Relaxed structures from a DFT study of the aqueous oxidation of the Si-Si bond of SiH-Si under the dimer of a nine-atom cage cut from Si(100) and capped with H (a cluster model of silicon) by HO2⁻; 3 further explicit waters, multistep oxidation

They can include metastable forms and fragments. Learned potentials proposed many of the starting structures.

The reactants' complex (21 H, 5 O and 9 Si atoms, charge -1, singlet), relaxed in B3LYP-D4 in a continuum of water:
35
pbc="F F F"
Si -0.814 1.8 -0.109
Si -0.536 -0.059 1.296
Si 0.498 -1.836 0.151
Si -0.616 -2.33 -1.862
Si -0.835 -0.363 -3.126
Si -2.253 0.909 -1.744
Si -3.583 -0.684 -0.59
Si -2.794 -0.619 1.626
Si -2.88 -2.769 -1.42
O 3.127 1.231 1.139
O 4.505 1.714 1.277
O 1.736 3.219 2.146
O 3.126 -0.796 2.822
O 3.07 0.978 -1.495
H -1.458 2.909 0.647
H 0.444 2.308 -0.716
H 0.184 0.238 2.565
H 1.917 -1.515 -0.145
H 0.479 -3.042 1.027
H 0.078 -3.433 -2.585
H 0.46 0.332 -3.365
H -1.456 -0.665 -4.446
H -3.046 1.932 -2.479
H -5.047 -0.448 -0.716
H -2.991 -1.92 2.322
H -3.473 0.443 2.42
H -3.094 -3.864 -0.436
H -3.585 -3.129 -2.682
H 4.56 1.95 2.218
H 1.51 3.805 1.409
H 2.246 2.457 1.723
H 2.249 -0.812 3.231
H 3.087 -0.03 2.165
H 3.04 1.068 -0.493
H 2.145 1.023 -1.778

The products' complex (21 H, 5 O and 9 Si atoms, charge -1, singlet), relaxed in B3LYP-D4 in a continuum of water:
35
pbc="F F F"
Si -3.261 -1.543 -1.336
Si -1.949 -2.7 0.234
Si 0.054 -3.308 -0.827
Si 1.212 -1.504 -1.799
Si -0.234 0.056 -2.799
Si -2.117 0.506 -1.474
Si -1.452 1.023 0.745
Si -1.638 -1.058 1.886
Si 2.696 -0.518 -0.262
O 2.969 1.543 3.238
O 1.959 0.027 1.108
O 0.757 3.241 2.84
O 1.124 3.345 -0.902
O 0.038 1.653 0.841
H -3.348 -2.245 -2.648
H -4.649 -1.363 -0.824
H -2.611 -3.933 0.75
H -0.273 -4.292 -1.9
H 0.957 -3.999 0.137
H 2.08 -2.069 -2.879
H 0.537 1.302 -3.083
H -0.675 -0.483 -4.118
H -2.935 1.565 -2.137
H -2.491 1.937 1.321
H -0.465 -1.349 2.757
H -2.85 -1.068 2.758
H 3.436 0.579 -0.953
H 3.695 -1.535 0.161
H 2.254 2.216 3.187
H 0.985 4.095 2.444
H 2.738 0.93 2.507
H 0.69 2.692 -0.283
H 1.146 2.895 -1.759
H 0.446 2.674 2.074
H 1.173 0.689 0.997

An intermediate (21 H, 5 O and 9 Si atoms, charge -1, singlet), relaxed in B3LYP-D4 in a continuum of water:
35
pbc="F F F"
Si 1.326 -3.959 -0.027
Si 2.416 -2.098 -0.952
Si 1.268 -1.405 -2.881
Si -0.942 -0.823 -2.312
Si -1.878 -2.858 -1.626
Si -0.793 -3.059 0.448
Si -0.378 -0.82 1.104
Si 1.919 -0.485 0.676
Si -1.492 0.708 -0.327
O -1.929 1.675 1.189
O -2.673 2.892 0.864
O 1.523 3.597 1.313
O -0.728 4.693 0.197
O -0.172 2.425 3.077
H 2.032 -4.418 1.204
H 1.252 -5.121 -0.958
H 3.876 -2.31 -1.176
H 1.386 -2.471 -3.923
H 2.006 -0.224 -3.427
H -1.583 -0.426 -3.616
H -1.671 -4.083 -2.454
H -3.352 -2.734 -1.412
H -1.526 -3.835 1.49
H -0.617 -0.66 2.571
H 2.735 -0.685 1.908
H 2.198 0.896 0.187
H -0.758 1.85 -0.946
H -2.921 0.57 -0.744
H -1.954 3.542 0.634
H -0.836 2.098 2.409
H 1.005 3.105 2.002
H -0.86 5.539 0.652
H 0.125 4.34 0.558
H 1.881 2.906 0.734
H 0.112 1.636 3.562

An intermediate (21 H, 5 O and 9 Si atoms, charge -1, singlet), relaxed in B3LYP-D4 in a continuum of water:
35
pbc="F F F"
Si 0.071 3.23 -1.39
Si -1.657 2.302 -2.674
Si -3.339 1.569 -1.213
Si -2.458 -0.023 0.272
Si -0.684 0.973 1.441
Si 0.888 1.331 -0.272
Si 0.688 -0.699 -1.501
Si -0.447 0.443 -3.448
Si -1.368 -1.733 -0.93
O 2.896 -1.556 0
O 1.448 -1.72 -0.118
O 0.811 -3.21 2.024
O 3.267 -0.255 2.36
O 1.727 -1.709 4.081
H -0.348 4.291 -0.429
H 1.098 3.837 -2.287
H -2.23 3.272 -3.658
H -3.932 2.705 -0.447
H -4.454 0.952 -1.989
H -3.537 -0.54 1.166
H -1.097 2.226 2.139
H -0.168 0.04 2.482
H 2.237 1.583 0.318
H 1.762 -1.16 -2.435
H 0.572 1.042 -4.382
H -1.32 -0.372 -4.361
H -1.33 -2.952 -0.066
H -2.159 -2.104 -2.138
H 0.993 -2.663 1.21
H 1.351 -2.306 3.382
H -0.145 -3.366 2.013
H 2.891 0.637 2.309
H 2.993 -1.052 0.852
H 2.259 -2.285 4.649
H 2.721 -0.728 3.039
